Relaxed point defects in Al7BN8 (Cm)

Each is one defect in a periodic cell, named by the atoms that it adds and removes. Nearby atoms may have rearranged, and its site needn't be the most stable one. Unless it was free, the lattice is the bulk crystal's, which may come from another functional.

One N vacancy (Al42B6N47, charge +3), loosely relaxed in r2SCAN:
95
Lattice="9.7652 0 0.0056 4.8826 -9.1364 0.0028 -0.0178 0 -10.5572" pbc="T T T"
Al 4.981 0.001 -10.551
N 12.907 -6.095 -10.526
N 8.025 -3.041 -10.528
N 3.113 -0.001 -10.535
Al 12.201 -7.589 -9.71
Al 7.318 -1.547 -9.712
Al 7.389 -7.658 -9.641
N 5.497 -7.644 -9.625
N 10.345 -7.587 -9.642
Al 2.487 -4.603 -9.649
N 10.367 -4.596 -9.618
N 5.486 -4.54 -9.622
Al 7.37 -4.534 -9.646
Al 2.507 -1.48 -9.644
N 5.463 -1.548 -9.646
N 10.379 -1.492 -9.622
Al 4.727 -7.254 -8.06
Al 9.61 -1.883 -8.056
Al 9.91 -7.608 -7.858
Al 5.028 -1.528 -7.861
N 7.958 -7.794 -7.765
N 12.722 -7.489 -7.819
N 3.033 -4.683 -7.79
Al 9.838 -4.605 -7.846
Al 4.955 -4.53 -7.85
N 7.917 -4.455 -7.786
N 7.839 -1.647 -7.822
N 3.077 -1.345 -7.768
N 5.539 -6.095 -6.992
Al 7.389 -6.113 -6.966
N 10.587 -6.081 -6.983
B 12.186 -6.039 -6.951
N 5.706 -3.053 -6.987
B 7.305 -3.104 -6.953
Al 2.507 -3.026 -6.969
N 10.422 -3.04 -6.987
B 3 -0.001 -6.998
N 5.547 0.001 -6.982
Al 7.38 0 -6.99
N 3.011 -0.001 -5.459
N 12.74 -6.087 -5.4
N 7.857 -3.052 -5.403
Al 4.868 -6.081 -5.267
N 8.011 -6.092 -5.254
Al 9.75 -3.055 -5.263
N 3.128 -3.045 -5.257
N 7.977 0 -5.252
Al 9.879 -6.082 -5.233
Al 4.997 -3.055 -5.236
Al 4.941 0 -5.243
Al 14.61 -9.135 -4.879
N 5.516 -7.578 -4.354
Al 7.406 -7.575 -4.363
N 5.493 -4.599 -4.356
Al 2.489 -4.527 -4.353
N 10.377 -4.536 -4.354
Al 2.523 -1.562 -4.366
N 10.398 -1.556 -4.351
N 10.365 -7.628 -4.342
Al 12.225 -7.608 -4.345
Al 7.371 -4.611 -4.35
N 5.483 -1.508 -4.346
Al 7.343 -1.529 -4.348
Al 9.836 -7.602 -2.558
Al 9.839 -4.59 -2.577
Al 4.956 -4.546 -2.58
Al 4.954 -1.533 -2.561
N 12.812 -7.736 -2.529
Al 4.961 -7.6 -2.538
N 7.921 -7.495 -2.521
N 7.925 -4.706 -2.513
N 3.044 -4.431 -2.517
N 3.038 -1.644 -2.524
Al 9.844 -1.534 -2.535
N 7.931 -1.402 -2.531
N 5.54 -9.135 -1.711
N 10.597 -9.135 -1.736
N 5.72 -6.08 -1.744
B 7.346 -6.088 -1.725
N 10.433 -6.09 -1.706
Al 12.272 -6.078 -1.7
Al 7.389 -3.058 -1.703
N 10.602 -3.053 -1.742
B 2.463 -3.049 -1.728
N 5.55 -3.045 -1.708
Al 2.502 -0.001 -1.704
B 7.336 0 -1.735
N 7.858 -6.096 -0.105
N 2.975 -3.042 -0.109
N 7.862 0 -0.135
Al 5.04 -6.063 -0.013
Al 9.753 -6.084 -0.004
Al 4.87 -3.052 -0.005
Al 9.922 -3.073 -0.01
Al 9.752 0.001 0.002

One N vacancy (Al42B6N47, charge -3), loosely relaxed in r2SCAN:
95
Lattice="9.7652 0 0.0056 4.8826 -9.1364 0.0028 -0.0178 0 -10.5572" pbc="T T T"
Al 9.908 -9.135 -10.54
Al 4.994 -6.12 -10.512
Al 9.76 -6.098 -10.534
N 12.883 -6.14 -10.504
Al 4.875 -3.039 -10.537
N 8 -2.997 -10.509
Al 9.876 -3.016 -10.509
N 3.135 0 -10.518
Al 9.684 0 -10.492
Al 7.391 -7.656 -9.582
Al 12.293 -7.745 -9.556
N 5.516 -7.642 -9.602
N 10.381 -7.592 -9.643
Al 2.478 -4.626 -9.63
N 5.474 -4.554 -9.629
N 10.356 -4.582 -9.627
Al 7.361 -4.51 -9.629
Al 2.506 -1.481 -9.585
N 5.493 -1.543 -9.647
N 10.396 -1.495 -9.597
Al 7.406 -1.393 -9.562
Al 4.745 -7.752 -7.87
Al 9.611 -1.391 -7.869
N 8.006 -7.752 -7.765
Al 9.929 -7.608 -7.837
N 2.999 -4.598 -7.791
Al 4.907 -4.64 -7.845
N 7.884 -4.54 -7.789
Al 9.792 -4.497 -7.842
Al 5.045 -1.526 -7.84
N 3.119 -1.38 -7.766
N 12.668 -7.219 -7.734
N 7.773 -1.926 -7.745
Al 7.542 -0.002 -7.177
N 5.501 -6.199 -7.015
Al 7.356 -6.177 -6.977
N 10.546 -5.996 -6.981
B 12.178 -5.988 -6.994
B 7.291 -3.155 -7.003
N 5.657 -3.142 -6.982
Al 2.471 -2.959 -6.98
N 10.381 -2.936 -7.012
N 5.627 0.001 -6.997
B 7.441 -9.129 -6.898
Al 0.166 0 -5.515
N 7.862 -3.106 -5.352
N 8.013 -9.135 -5.318
Al 4.869 -6.123 -5.288
N 12.744 -6.03 -5.349
Al 9.75 -3.012 -5.285
Al 4.999 0.001 -5.279
N 7.983 0 -5.291
N 7.996 -6.104 -5.234
Al 9.872 -6.061 -5.246
Al 4.988 -3.075 -5.247
N 3.112 -3.032 -5.236
N 5.512 -7.632 -4.402
Al 7.391 -7.616 -4.366
N 10.4 -7.597 -4.358
Al 12.278 -7.634 -4.423
Al 2.51 -1.52 -4.37
N 5.517 -1.538 -4.36
Al 7.395 -1.502 -4.426
N 10.396 -1.502 -4.401
N 5.484 -4.623 -4.337
Al 7.368 -4.618 -4.338
Al 2.485 -4.518 -4.339
N 10.366 -4.513 -4.335
Al 4.957 -7.654 -2.615
N 12.812 -7.715 -2.59
Al 9.84 -7.596 -2.591
Al 4.953 -4.569 -2.559
Al 9.835 -4.566 -2.557
Al 4.958 -1.539 -2.593
Al 9.842 -1.481 -2.614
N 7.931 -1.423 -2.593
N 7.92 -7.486 -2.505
N 7.917 -4.698 -2.489
N 3.035 -4.438 -2.49
N 3.038 -1.65 -2.51
N 10.565 -9.135 -1.783
B 7.359 -0.001 -1.812
N 5.702 -6.11 -1.73
B 7.344 -6.095 -1.694
N 10.429 -6.087 -1.708
Al 12.277 -6.124 -1.679
B 2.461 -3.044 -1.696
N 5.545 -3.048 -1.71
Al 7.394 -3.014 -1.683
N 10.584 -3.024 -1.727
N 0.659 0.001 -1.693
Al 2.498 -0.001 -1.674
N 7.844 -0.001 -0.362
N 7.872 -6.087 -0.107
N 2.988 -3.05 -0.109

One N vacancy (Al42B6N47, charge +1), loosely relaxed in r2SCAN:
95
Lattice="9.7652 0 0.0056 4.8826 -9.1364 0.0028 -0.0178 0 -10.5572" pbc="T T T"
Al 9.879 -9.135 -10.539
Al 5.006 -6.102 -10.527
N 12.894 -6.087 -10.528
N 8.011 -3.049 -10.531
Al 9.888 -3.033 -10.523
N 3.121 0 -10.535
Al 9.744 0.001 -10.549
Al 12.236 -7.575 -9.664
Al 7.352 -1.562 -9.667
N 5.487 -7.658 -9.594
Al 7.37 -7.66 -9.637
N 10.361 -7.583 -9.644
Al 2.479 -4.6 -9.646
N 10.364 -4.587 -9.628
N 5.481 -4.549 -9.631
Al 7.362 -4.538 -9.643
N 5.477 -1.551 -9.647
Al 2.487 -1.477 -9.64
N 10.368 -1.477 -9.591
Al 9.917 -7.596 -7.859
Al 4.938 -4.606 -7.858
Al 9.822 -4.528 -7.855
Al 5.033 -1.538 -7.862
N 7.966 -7.791 -7.77
Al 4.848 -7.627 -7.847
N 12.725 -7.461 -7.803
N 3.021 -4.676 -7.794
N 7.906 -4.463 -7.792
N 7.84 -1.679 -7.808
Al 9.73 -1.508 -7.844
N 3.081 -1.347 -7.772
N 10.429 -9.135 -6.987
N 5.533 -6.143 -7
Al 7.378 -6.111 -6.97
N 10.574 -6.053 -6.999
B 12.195 -6.061 -6.984
N 5.688 -3.081 -7.001
B 7.313 -3.076 -6.988
Al 2.494 -3.026 -6.972
N 10.415 -2.992 -6.995
B 2.969 0 -7.002
Al 7.398 -0.002 -6.979
N 3.027 0 -5.458
N 12.736 -6.084 -5.393
N 7.853 -3.054 -5.396
Al 4.87 -6.101 -5.277
N 8.01 -6.095 -5.253
N 3.127 -3.042 -5.255
Al 9.752 -3.036 -5.273
Al 0.04 0 -5.296
Al 9.883 -6.073 -5.244
Al 5 -3.063 -5.246
Al 4.954 0 -5.247
N 7.948 -0.001 -5.227
N 5.498 -7.618 -4.389
Al 7.38 -7.583 -4.375
N 5.49 -4.611 -4.353
Al 7.372 -4.608 -4.357
Al 2.489 -4.529 -4.359
N 10.372 -4.526 -4.35
Al 2.496 -1.554 -4.378
N 10.379 -1.517 -4.386
N 10.369 -7.62 -4.345
Al 12.244 -7.628 -4.346
N 5.486 -1.516 -4.347
Al 7.361 -1.51 -4.349
Al 4.954 -7.635 -2.588
Al 9.833 -7.596 -2.566
Al 4.953 -4.563 -2.572
Al 9.835 -4.572 -2.569
Al 4.95 -1.538 -2.568
Al 9.837 -1.5 -2.585
N 12.803 -7.736 -2.516
N 7.915 -7.498 -2.528
N 7.917 -4.704 -2.514
N 3.035 -4.435 -2.517
N 3.032 -1.64 -2.531
N 7.922 -1.403 -2.518
N 10.589 -9.135 -1.737
N 5.705 -6.104 -1.736
B 7.331 -6.098 -1.72
N 10.425 -6.084 -1.708
Al 12.268 -6.085 -1.696
N 5.542 -3.051 -1.711
Al 7.384 -3.053 -1.699
B 2.448 -3.041 -1.723
N 10.587 -3.03 -1.733
N 0.658 0.001 -1.711
Al 2.497 -0.001 -1.704
B 7.336 -0.001 -1.724
N 7.858 -6.102 -0.107
N 2.975 -3.036 -0.11
N 7.864 -0.001 -0.118
Al 9.758 -6.08 0.004
Al 4.874 -3.056 0.001

One N vacancy (Al42B6N47, charge -1), loosely relaxed in r2SCAN:
95
Lattice="9.7652 0 0.0056 4.8826 -9.1364 0.0028 -0.0178 0 -10.5572" pbc="T T T"
Al 4.872 -3.048 -10.551
Al 9.898 -9.135 -10.537
Al 5.007 -6.101 -10.521
Al 9.755 -6.088 -10.548
N 12.893 -6.094 -10.525
N 8.01 -3.043 -10.528
Al 9.89 -3.035 -10.52
N 3.137 0.001 -10.522
Al 9.717 0 -10.475
Al 7.382 -7.655 -9.615
N 5.517 -7.627 -9.609
N 10.378 -7.585 -9.643
Al 12.271 -7.607 -9.621
Al 2.477 -4.597 -9.64
N 10.359 -4.589 -9.626
N 5.477 -4.547 -9.628
Al 7.36 -4.541 -9.636
Al 2.501 -1.482 -9.617
N 5.49 -1.549 -9.645
Al 7.383 -1.53 -9.626
N 10.4 -1.51 -9.605
Al 4.761 -7.754 -7.886
Al 9.632 -1.385 -7.887
N 7.981 -7.785 -7.765
Al 9.929 -7.598 -7.843
N 12.666 -7.29 -7.752
N 2.995 -4.617 -7.796
Al 4.909 -4.643 -7.85
N 7.883 -4.52 -7.793
Al 9.794 -4.493 -7.847
N 7.773 -1.851 -7.76
Al 5.05 -1.535 -7.844
N 3.104 -1.348 -7.764
Al 7.512 -0.001 -7.096
N 10.5 -9.134 -7.002
N 5.495 -6.204 -7.017
Al 7.348 -6.157 -6.975
N 10.54 -6.009 -6.992
B 12.162 -6.013 -7.007
N 5.653 -3.129 -6.992
B 7.275 -3.128 -7.01
Al 2.463 -2.978 -6.978
N 10.376 -2.927 -7.015
B 2.786 -0.002 -6.978
N 12.735 -6.053 -5.364
N 7.85 -3.083 -5.368
Al 0.143 0.001 -5.354
N 3.069 -0.001 -5.395
Al 4.865 -6.117 -5.286
Al 9.745 -3.018 -5.284
Al 4.976 0 -5.281
N 8.014 0 -5.279
N 7.998 -6.103 -5.246
Al 9.874 -6.067 -5.247
Al 4.99 -3.069 -5.248
N 3.114 -3.034 -5.249
N 5.509 -7.614 -4.364
Al 7.388 -7.595 -4.362
N 10.391 -7.617 -4.359
Al 12.274 -7.633 -4.39
Al 7.366 -4.614 -4.352
Al 2.483 -4.525 -4.353
Al 2.505 -1.542 -4.365
N 5.508 -1.518 -4.36
Al 7.391 -1.503 -4.394
N 10.393 -1.521 -4.363
N 5.483 -4.617 -4.35
N 10.365 -4.517 -4.349
Al 4.956 -7.644 -2.578
Al 9.843 -7.6 -2.582
Al 4.955 -4.567 -2.57
Al 9.837 -4.569 -2.568
Al 4.961 -1.536 -2.583
Al 9.84 -1.491 -2.576
N 12.805 -7.735 -2.542
N 7.924 -7.498 -2.515
N 7.919 -4.705 -2.506
N 3.037 -4.433 -2.509
N 3.041 -1.641 -2.518
N 7.924 -1.404 -2.546
N 10.583 -9.135 -1.754
N 5.709 -6.101 -1.73
B 7.343 -6.096 -1.707
N 10.431 -6.086 -1.714
Al 12.275 -6.099 -1.697
B 2.46 -3.041 -1.71
N 5.548 -3.049 -1.716
Al 7.391 -3.039 -1.699
N 10.591 -3.033 -1.729
N 0.653 0 -1.675
Al 2.495 -0.001 -1.68
B 7.341 0 -1.745
N 7.844 -0.001 -0.2
N 7.874 -6.098 -0.112
N 2.992 -3.04 -0.114

One N vacancy (Al42B6N47, charge +2, atomic moments summing to 0.4 μB), loosely relaxed in r2SCAN:
95
Lattice="9.7652 0 0.0056 4.8826 -9.1364 0.0028 -0.0178 0 -10.5572" pbc="T T T"
Al 9.874 -9.135 -10.543
Al 5.011 -6.084 -10.545
N 12.899 -6.091 -10.528
Al 9.893 -3.051 -10.541
N 8.016 -3.046 -10.531
N 3.119 0 -10.536
Al 12.221 -7.581 -9.687
Al 7.337 -1.556 -9.689
N 5.492 -7.652 -9.61
Al 7.382 -7.658 -9.642
N 10.354 -7.584 -9.643
Al 2.482 -4.602 -9.647
N 10.365 -4.591 -9.624
N 5.483 -4.544 -9.627
Al 7.364 -4.536 -9.644
Al 2.499 -1.479 -9.644
N 5.471 -1.55 -9.646
N 10.374 -1.482 -9.607
Al 9.913 -7.599 -7.858
Al 4.799 -7.465 -7.94
Al 4.942 -4.575 -7.857
Al 9.825 -4.56 -7.854
Al 9.681 -1.67 -7.936
Al 5.031 -1.535 -7.862
N 7.96 -7.792 -7.768
N 12.725 -7.477 -7.813
N 3.024 -4.678 -7.79
N 7.908 -4.46 -7.787
N 7.841 -1.661 -7.817
N 3.077 -1.346 -7.77
N 10.427 -9.135 -6.984
N 5.536 -6.12 -6.994
Al 7.385 -6.111 -6.967
N 10.581 -6.063 -6.992
B 12.19 -6.043 -6.964
N 5.697 -3.071 -6.994
B 7.307 -3.097 -6.967
Al 2.502 -3.026 -6.97
N 10.418 -3.015 -6.99
B 2.988 0 -7.001
Al 7.385 -0.001 -6.985
N 3.016 -0.001 -5.46
N 12.737 -6.084 -5.398
N 7.854 -3.055 -5.401
Al 4.869 -6.09 -5.27
N 8.011 -6.093 -5.253
N 3.129 -3.044 -5.256
Al 9.75 -3.047 -5.267
Al 9.882 -6.077 -5.237
Al 5 -3.059 -5.24
Al 4.946 0 -5.246
N 7.962 -0.001 -5.24
Al 0.015 0 -5.123
N 5.506 -7.6 -4.373
Al 7.393 -7.578 -4.368
N 5.491 -4.606 -4.353
Al 7.371 -4.61 -4.351
Al 2.489 -4.528 -4.354
N 10.374 -4.53 -4.351
Al 2.51 -1.559 -4.371
N 10.388 -1.537 -4.37
N 10.368 -7.625 -4.345
Al 12.237 -7.619 -4.345
N 5.485 -1.51 -4.347
Al 7.354 -1.52 -4.348
Al 4.955 -7.622 -2.566
Al 9.834 -7.598 -2.562
Al 4.954 -4.555 -2.573
Al 9.836 -4.58 -2.571
Al 4.951 -1.536 -2.564
Al 9.838 -1.514 -2.563
N 12.806 -7.735 -2.522
N 7.918 -7.496 -2.526
N 7.92 -4.706 -2.513
N 3.038 -4.432 -2.516
N 3.034 -1.642 -2.529
N 7.925 -1.403 -2.524
N 10.592 -9.135 -1.736
N 5.711 -6.095 -1.74
B 7.336 -6.093 -1.724
N 10.428 -6.087 -1.707
Al 12.269 -6.082 -1.698
Al 7.386 -3.056 -1.701
B 2.454 -3.046 -1.727
N 5.545 -3.047 -1.709
N 10.593 -3.039 -1.736
N 0.659 0.001 -1.713
Al 2.5 -0.001 -1.705
B 7.334 -0.001 -1.729
N 7.858 -6.098 -0.105
N 2.975 -3.039 -0.107
N 7.863 -0.001 -0.127
Al 9.756 -6.081 0.001
Al 4.872 -3.054 -0.002
Al 9.757 0.001 0.001

One N vacancy (Al42B6N47, charge -2, atomic moments summing to 0.5 μB), loosely relaxed in r2SCAN:
95
Lattice="9.7652 0 0.0056 4.8826 -9.1364 0.0028 -0.0178 0 -10.5572" pbc="T T T"
Al 9.909 -9.135 -10.54
Al 5.004 -6.109 -10.514
Al 9.763 -6.095 -10.541
N 12.892 -6.122 -10.512
Al 4.88 -3.041 -10.544
N 8.009 -3.014 -10.515
Al 9.887 -3.027 -10.512
N 3.14 0 -10.524
Al 9.703 0 -10.479
Al 7.39 -7.653 -9.606
Al 12.293 -7.684 -9.581
N 5.521 -7.633 -9.604
N 10.389 -7.59 -9.645
Al 2.483 -4.615 -9.634
N 10.363 -4.587 -9.626
N 5.481 -4.548 -9.628
Al 7.367 -4.522 -9.63
Al 2.509 -1.485 -9.608
N 5.503 -1.545 -9.649
Al 7.407 -1.454 -9.585
N 10.403 -1.504 -9.6
Al 4.76 -7.751 -7.871
Al 9.634 -1.388 -7.871
N 8.009 -7.758 -7.781
Al 9.938 -7.601 -7.844
N 3.003 -4.608 -7.792
Al 4.914 -4.64 -7.847
N 7.89 -4.529 -7.788
Al 9.799 -4.495 -7.845
Al 5.057 -1.533 -7.846
N 3.127 -1.376 -7.78
N 12.673 -7.253 -7.729
N 7.783 -1.888 -7.738
Al 7.516 -0.001 -7.139
N 10.5 -9.134 -7
N 5.504 -6.2 -7.015
Al 7.358 -6.166 -6.981
N 10.547 -6.002 -6.984
B 12.175 -5.999 -6.988
N 5.661 -3.135 -6.984
B 7.291 -3.14 -6.992
Al 2.474 -2.97 -6.982
N 10.386 -2.934 -7.011
B 2.693 0.001 -6.99
Al 4.978 -9.135 -5.392
N 12.737 -6.04 -5.355
N 7.854 -3.096 -5.359
N 3.077 0 -5.381
Al 4.866 -6.12 -5.287
Al 9.747 -3.015 -5.284
Al 4.97 0 -5.288
N 7.965 0 -5.279
N 7.993 -6.104 -5.241
Al 9.868 -6.063 -5.246
Al 4.984 -3.073 -5.248
N 3.109 -3.032 -5.243
N 5.503 -7.625 -4.38
Al 7.384 -7.609 -4.37
N 10.382 -7.609 -4.36
Al 12.26 -7.63 -4.402
Al 2.501 -1.527 -4.373
N 5.498 -1.526 -4.362
Al 7.377 -1.507 -4.405
N 10.386 -1.509 -4.378
N 5.481 -4.62 -4.344
Al 7.365 -4.618 -4.343
Al 2.482 -4.519 -4.345
N 10.363 -4.515 -4.341
N 12.805 -7.722 -2.568
Al 4.954 -7.648 -2.591
Al 9.836 -7.599 -2.586
Al 4.953 -4.567 -2.565
Al 9.835 -4.568 -2.562
Al 4.953 -1.536 -2.588
Al 9.837 -1.488 -2.589
N 7.924 -1.416 -2.571
N 7.918 -7.494 -2.515
N 7.917 -4.702 -2.497
N 3.035 -4.436 -2.499
N 3.035 -1.645 -2.518
N 10.574 -9.135 -1.771
B 7.349 -0.001 -1.778
N 5.705 -6.104 -1.729
B 7.342 -6.094 -1.701
N 10.429 -6.088 -1.712
Al 12.275 -6.112 -1.685
B 2.459 -3.045 -1.704
N 5.546 -3.047 -1.714
Al 7.392 -3.026 -1.688
N 10.587 -3.03 -1.727
N 0.655 0 -1.683
Al 2.496 -0.001 -1.679
N 7.848 -0.001 -0.292
N 7.877 -6.089 -0.11
N 2.995 -3.049 -0.113

One Al vacancy (Al41B6N48, charge -3), loosely relaxed in r2SCAN:
95
Lattice="9.7652 0 0.0056 4.8826 -9.1364 0.0028 -0.0178 0 -10.5572" pbc="T T T"
Al 9.878 -9.116 -10.515
Al 5.03 -6.111 -10.528
Al 9.886 -3.057 -10.526
Al 4.853 -3.036 -10.544
N 8.013 -3.025 -10.535
Al 2.465 -4.598 -9.66
Al 7.381 -4.572 -9.69
Al 7.373 -1.55 -9.656
N 5.085 -7.651 -9.623
N 10.462 -7.589 -9.623
Al 12.432 -7.577 -9.644
N 10.353 -4.611 -9.633
N 5.492 -4.536 -9.639
N 5.514 -1.558 -9.625
N 10.379 -1.508 -9.636
Al 2.507 -1.409 -9.65
Al 9.788 -7.662 -7.881
Al 4.974 -7.609 -7.859
Al 4.953 -4.594 -7.872
Al 9.828 -4.573 -7.862
Al 4.95 -1.52 -7.865
Al 9.855 -1.52 -7.862
N 3.031 -4.701 -7.807
N 7.914 -4.457 -7.809
N 7.933 -1.639 -7.807
N 3.051 -1.431 -7.796
N 12.784 -7.471 -7.714
N 7.972 -7.798 -7.552
B 7.369 -9.066 -6.976
Al 12.264 -9.133 -6.97
N 5.544 -6.087 -6.986
Al 7.393 -6.15 -7
N 10.573 -6.1 -7.011
B 12.203 -6.131 -6.995
Al 2.499 -3.052 -7.001
N 5.705 -3.056 -7.016
B 7.339 -3.061 -7.013
N 10.419 -3.052 -6.997
N 0.821 -0.003 -6.994
N 5.552 -0.03 -6.981
N 12.747 -6.093 -5.373
N 7.859 -3.039 -5.425
Al 4.88 -6.093 -5.28
Al 9.873 -6.1 -5.266
N 3.125 -3.054 -5.264
Al 9.757 -3.055 -5.283
Al 4.999 -3.044 -5.263
Al 0.135 -0.004 -5.253
N 2.978 -0.034 -5.304
Al 4.863 -0.004 -5.277
N 8.002 -6.069 -5.237
N 8.019 -0.006 -5.24
N 5.496 -7.587 -4.356
Al 7.385 -7.581 -4.352
N 10.382 -7.641 -4.362
Al 12.262 -7.646 -4.354
N 5.485 -4.586 -4.362
Al 7.367 -4.579 -4.385
Al 2.495 -4.544 -4.369
N 10.384 -4.548 -4.365
N 10.367 -1.565 -4.353
Al 7.375 -1.498 -4.364
Al 2.487 -1.573 -4.342
N 5.495 -1.507 -4.349
Al 4.966 -7.615 -2.568
Al 9.832 -7.606 -2.575
Al 4.956 -4.555 -2.572
N 7.929 -4.604 -2.599
Al 9.823 -4.578 -2.579
Al 4.934 -1.525 -2.558
Al 9.844 -1.513 -2.57
N 12.815 -7.728 -2.526
N 7.932 -7.486 -2.542
N 3.042 -4.444 -2.54
N 3.023 -1.675 -2.53
N 7.929 -1.4 -2.536
N 10.606 -9.134 -1.748
N 5.704 -6.077 -1.75
B 7.357 -6.066 -1.665
N 10.426 -6.092 -1.73
Al 12.26 -6.083 -1.703
B 2.462 -3.027 -1.71
N 5.542 -3.039 -1.709
Al 7.391 -3.036 -1.703
N 10.589 -3.048 -1.733
N 0.67 -0.001 -1.732
B 7.332 -0.016 -1.709
Al 7.404 -9.099 -1.646
N 7.896 -5.927 -0.273
N 7.861 -0.046 -0.176
N 2.974 -3.053 -0.12
Al 9.708 -6.147 0.006
N 12.899 -6.03 -0.012
N 3.234 -0.092 -0.045
Al 0.014 -0.003 -0.004

One Al vacancy (Al41B6N48, charge -2, atomic moments summing to 0.7 μB), loosely relaxed in r2SCAN:
95
Lattice="9.7652 0 0.0056 4.8826 -9.1364 0.0028 -0.0178 0 -10.5572" pbc="T T T"
Al 9.968 -9.101 -10.512
Al 5.027 -6.116 -10.527
Al 9.873 -3.057 -10.524
Al 4.865 -3.042 -10.545
N 8.002 -3.04 -10.534
Al 7.379 -4.593 -9.687
Al 7.37 -1.562 -9.65
N 5.108 -7.664 -9.633
N 10.45 -7.573 -9.622
Al 12.425 -7.564 -9.635
Al 2.47 -4.588 -9.646
N 10.362 -4.6 -9.634
N 5.492 -4.54 -9.643
N 5.499 -1.552 -9.628
N 10.369 -1.503 -9.631
Al 2.472 -1.447 -9.586
Al 9.799 -7.656 -7.872
Al 4.975 -7.613 -7.864
Al 4.957 -4.596 -7.871
Al 9.828 -4.576 -7.862
Al 4.954 -1.52 -7.855
Al 9.842 -1.527 -7.851
N 3.039 -4.695 -7.802
N 7.915 -4.467 -7.814
N 7.925 -1.641 -7.807
N 3.049 -1.428 -7.779
N 12.785 -7.471 -7.718
N 7.971 -7.819 -7.59
B 7.367 -9.082 -6.973
Al 12.263 -9.133 -6.968
Al 7.392 -6.157 -7.016
N 5.546 -6.093 -6.992
N 10.576 -6.1 -7.011
B 12.205 -6.133 -6.991
Al 2.497 -3.058 -6.983
N 5.703 -3.056 -7.018
B 7.334 -3.062 -7.012
N 10.418 -3.054 -6.994
N 0.824 -0.01 -6.995
N 5.553 -0.026 -6.982
N 12.748 -6.092 -5.372
N 7.861 -3.04 -5.426
Al 4.882 -6.094 -5.284
N 8.004 -6.074 -5.254
Al 9.877 -6.098 -5.268
Al 9.76 -3.056 -5.279
Al 5.005 -3.044 -5.262
Al 0.135 -0.004 -5.254
N 2.975 -0.034 -5.315
Al 4.863 -0.002 -5.279
N 3.13 -3.051 -5.249
N 8.021 -0.007 -5.24
N 5.497 -7.588 -4.356
Al 7.383 -7.576 -4.369
N 10.383 -7.641 -4.363
Al 12.262 -7.645 -4.356
N 5.488 -4.588 -4.365
Al 7.37 -4.584 -4.393
Al 2.496 -4.544 -4.362
N 10.385 -4.549 -4.363
N 5.494 -1.503 -4.351
Al 7.374 -1.498 -4.368
Al 2.486 -1.568 -4.34
N 10.368 -1.562 -4.345
Al 4.955 -7.611 -2.575
Al 9.838 -7.594 -2.584
Al 4.962 -4.554 -2.577
N 7.929 -4.618 -2.599
Al 9.826 -4.575 -2.582
Al 4.949 -1.527 -2.568
Al 9.834 -1.512 -2.568
N 12.81 -7.724 -2.522
N 7.93 -7.474 -2.545
N 3.047 -4.427 -2.529
N 3.032 -1.644 -2.499
N 7.92 -1.403 -2.533
N 10.596 -9.13 -1.751
N 5.541 -9.131 -1.72
Al 7.372 -9.071 -1.706
N 5.706 -6.08 -1.75
B 7.355 -6.071 -1.684
N 10.431 -6.088 -1.731
Al 12.262 -6.073 -1.705
B 2.457 -3.018 -1.701
N 5.542 -3.037 -1.709
Al 7.39 -3.046 -1.707
N 10.589 -3.041 -1.727
B 7.333 -0.016 -1.711
N 7.903 -5.966 -0.278
N 7.835 -0.043 -0.167
N 2.98 -3.016 -0.111
N 3.25 -0.126 -0.059
Al 9.727 -6.126 0
N 12.899 -6.021 -0.008
Al 9.746 -0.009 0.002
